Relaxed surfaces of ZrGe2O6 (C2/c)

Miller indices refer to the conventional cell with roughly a = 10.3 Å, b = 9.4 Å, c = 5.7 Å, beta = 109.5°. A slab's termination, or an adsorbate's site, needn't be the most stable one. Unless it was free, the lattice is the bulk crystal's, which may come from another functional.

A (100) slab (12 Ge, 36 O and 6 Zr atoms), relaxed in r2SCAN:
54
Lattice="5.6589 0 0 0 9.357 0 0 0 31.7317" pbc="T T F"
O 0.075 4.486 7.504
O 2.904 4.871 7.504
Ge 1.526 4.307 8.447
Ge 4.356 5.05 8.447
O 1.879 2.843 9.33
O 4.709 6.514 9.33
O 4.328 4.064 9.955
O 1.498 5.293 9.955
Zr 2.59 3.641 11.047
Zr 5.42 5.716 11.047
O 0.778 4.085 12.156
O 3.607 5.272 12.156
O 4.687 0.104 12.292
O 1.857 9.253 12.292
O 3.133 2.371 12.441
O 0.304 6.986 12.441
Ge 3.222 0.736 12.976
Ge 0.393 8.621 12.976
Ge 0.724 3.913 13.916
Ge 3.553 5.444 13.916
O 0.793 2.271 14.466
O 3.622 7.086 14.466
O 4.939 4.616 14.573
O 2.109 4.741 14.573
O 3.162 0.559 14.736
O 0.332 8.798 14.736
Zr 1.415 1.032 15.866
Zr 4.244 8.325 15.866
O 5.327 0.559 16.996
O 2.497 8.798 16.996
O 3.55 4.616 17.159
O 0.72 4.741 17.159
O 2.036 2.271 17.265
O 4.866 7.086 17.265
Ge 2.106 3.913 17.815
Ge 4.935 5.444 17.815
Ge 5.266 0.736 18.756
Ge 2.437 8.621 18.756
O 5.355 2.371 19.291
O 2.526 6.986 19.291
O 3.801 0.104 19.439
O 0.972 9.253 19.439
O 2.051 4.085 19.576
O 4.881 5.272 19.576
Zr 0.239 3.641 20.684
Zr 3.069 5.716 20.684
O 4.161 4.064 21.776
O 1.331 5.293 21.776
O 0.95 2.843 22.402
O 3.78 6.514 22.402
Ge 1.303 4.307 23.284
Ge 4.133 5.05 23.284
O 2.755 4.486 24.227
O 5.584 4.871 24.227

A (110) slab (8 Ge, 24 O and 4 Zr atoms), relaxed in r2SCAN:
36
Lattice="5.6589 0 0 1.7004 6.724 0 0 0 27.7125" pbc="T T F"
O 3.284 0.816 7.373
O 3.76 3.906 7.546
Zr 4.12 5.843 8.094
Ge 3.429 2.332 8.272
O 2.437 6.666 8.589
O 1.884 2.524 9.112
O 4.722 2.152 9.46
Ge 0.619 1.397 9.583
O 4.988 5.825 9.812
O 0.854 0.89 11.24
O 3.426 4.155 11.377
Ge 4.905 5.071 11.373
O 6.279 4.024 11.476
Ge 2.066 4.069 12.456
O 4.84 6.283 12.661
Zr 1.423 0.726 13.09
O 2.114 2.588 13.344
O 2.01 5.541 13.445
O 5.35 1.183 14.268
O 5.245 4.136 14.368
Zr 5.936 5.998 14.622
O 2.52 0.441 15.051
Ge 5.293 2.655 15.257
O 1.08 2.701 16.237
Ge 2.454 1.653 16.34
O 3.934 2.569 16.335
O 6.505 5.834 16.472
O 2.372 0.899 17.9
Ge 6.74 5.327 18.13
O 2.637 4.572 18.253
O 5.476 4.2 18.601
O 4.923 0.058 19.123
Ge 3.93 4.392 19.44
Zr 3.24 0.882 19.619
O 3.6 2.818 20.167
O 4.075 5.908 20.34

A (11-1) slab (12 Ge, 36 O and 6 Zr atoms), relaxed in r2SCAN:
54
Lattice="6.9357 0 0 -0.7635 7.7653 0 0 0 28.7938" pbc="T T F"
O 1.225 2.583 7.598
O 2.567 5.97 8.16
Ge 0.555 1.449 8.716
Zr 1.859 4.152 8.747
O 5.761 1.673 8.85
O 3.685 3.537 8.935
O 0.071 7.529 8.932
O -0.404 4.385 9.259
Ge 5.24 3.184 9.548
Ge 2.916 6.601 9.772
O 1.276 2.262 10.215
Zr -0.423 6.181 10.345
O 4.545 6.266 10.291
O 3.408 0.475 10.351
O 1.682 5.486 10.465
Ge 2.114 1.154 11.315
O 5.001 2.984 11.264
O 0.238 7.635 11.807
O -0.467 5.185 12.284
O 2.639 2.035 12.71
Ge 5.477 3.79 12.717
O 4.112 4.412 13.606
O 6.255 2.592 13.685
Zr 0.281 6.547 13.729
O 2.248 6.485 13.695
O 5.072 7.102 14.096
Ge 2.418 1.826 14.442
Ge 3.754 5.94 14.352
O 1.1 0.664 14.698
Zr 5.892 1.218 15.065
O 3.924 1.28 15.099
O -0.083 5.173 15.109
O 2.06 3.353 15.188
Ge 0.695 3.975 16.076
O 3.533 5.73 16.084
O 6.639 2.58 16.51
O 5.934 0.13 16.987
O 1.172 4.781 17.53
Ge 4.059 6.611 17.479
O 4.49 2.28 18.329
Zr 6.595 1.585 18.448
O 2.765 7.291 18.442
O 1.627 1.499 18.503
O 4.896 5.503 18.579
Ge 3.256 1.164 19.022
Ge 0.932 4.582 19.246
O 6.576 3.38 19.535
O 6.101 0.236 19.862
O 2.487 4.229 19.859
O 0.411 6.092 19.944
Zr 4.313 3.613 20.047
Ge 5.617 6.316 20.077
O 3.605 1.795 20.634
O 4.947 5.183 21.196
